Relaxed structures: F-43m ZnTe(110) on P6222 CrSi2(10-10)

1 cell of ZnTe(110) on 1 of CrSi2(10-10), with [1-10] along [1-210]; the film is strained by +3.7% and +1.3% in the plane and −1.7% along its normal. The learned potential PET-MAD placed the film on the substrate, for up to three pairs of terminations. DFT then relaxed up to 6 Å on each side of the interface, with the rest of the substrate held and the rest of the film rigid, and the same atoms of each slab alone.

The interface (18 Cr, 36 Si, 9 Te and 9 Zn atoms), relaxed in r2SCAN+rVV10:
72
Lattice="4.3608 0 0 0 6.3101 0 0 0 56" pbc="T T F"
Cr 1.11 0.028 7.5
Si 2.146 2.088 7.907
Si 3.314 0.008 8.446
Si 0.892 4.188 8.406
Cr 4.338 2.137 9.261
Si 1.125 6.266 9.804
Si 3.241 4.228 9.88
Si 2.171 2.101 10.419
Cr 3.277 6.309 11.135
Cr 1.088 4.21 11.153
Si 4.356 2.105 11.73
Si 1.084 0.006 12.353
Si 3.279 4.206 12.376
Cr 2.18 2.103 13.004
Si 3.274 0 13.631
Si 1.087 4.207 13.631
Si 0 2.103 14.259
Cr 1.09 0 14.892
Cr 3.271 4.207 14.892
Si 2.18 2.103 15.525
Si 3.267 0 16.153
Si 1.093 4.207 16.153
Cr 0 2.103 16.78
Si 1.093 0 17.408
Si 3.267 4.207 17.408
Si 2.18 2.103 18.035
Cr 3.271 0 18.669
Cr 1.09 4.207 18.669
Si 0 2.103 19.302
Si 1.087 0 19.929
Si 3.274 4.207 19.929
Cr 2.18 2.103 20.557
Si 3.274 0 21.184
Si 1.087 4.207 21.184
Si 0 2.103 21.812
Cr 1.09 0 22.445
Cr 3.271 4.207 22.445
Si 2.18 2.103 23.078
Si 3.267 0 23.706
Si 1.093 4.207 23.706
Cr 0 2.107 24.324
Si 1.094 0.005 24.955
Si 3.27 4.195 24.965
Si 2.176 2.1 25.607
Cr 1.094 4.21 26.216
Cr 3.273 6.301 26.198
Si 4.353 2.1 26.913
Si 3.29 4.221 27.513
Si 1.05 6.296 27.453
Cr 2.156 2.079 28.056
Si 3.132 0.002 28.779
Si 1.122 4.164 28.839
Si 4.261 2.158 29.488
Cr 3.294 4.285 29.905
Zn 3.997 0.399 31.211
Te 1.222 4.596 31.648
Te 3.372 1.407 33.597
Zn 1.176 2.918 33.721
Zn 3.414 6.105 35.717
Te 1.232 4.574 35.768
Te 3.406 1.396 37.847
Zn 1.227 2.945 37.847
Te 1.226 4.551 39.961
Zn 3.407 6.1 39.961
Te 3.406 1.396 42.075
Zn 1.227 2.945 42.075
Te 1.226 4.536 44.197
Zn 3.407 6.089 44.166
Te 3.402 1.403 46.283
Zn 1.224 2.951 46.36
Zn 3.401 5.636 47.839
Te 1.222 4.42 48.547

The strained slab of F-43m ZnTe(110) alone (9 Te and 9 Zn atoms), relaxed in r2SCAN+rVV10:
18
Lattice="4.3608 0 0 0 6.3101 0 0 0 30.24" pbc="T T F"
Te 1.215 4.413 6.536
Zn 3.393 5.631 7.241
Zn 1.222 2.947 8.726
Te 3.401 1.4 8.8
Te 1.222 4.535 10.885
Zn 3.403 6.086 10.917
Te 3.402 1.395 13.004
Zn 1.222 2.944 13.005
Te 1.222 4.55 15.119
Zn 3.403 6.099 15.119
Te 3.402 1.395 17.233
Zn 1.222 2.944 17.233
Zn 3.403 6.088 19.324
Te 1.221 4.535 19.355
Te 3.398 1.402 21.44
Zn 1.22 2.95 21.517
Zn 3.397 5.635 22.996
Te 1.218 4.419 23.704
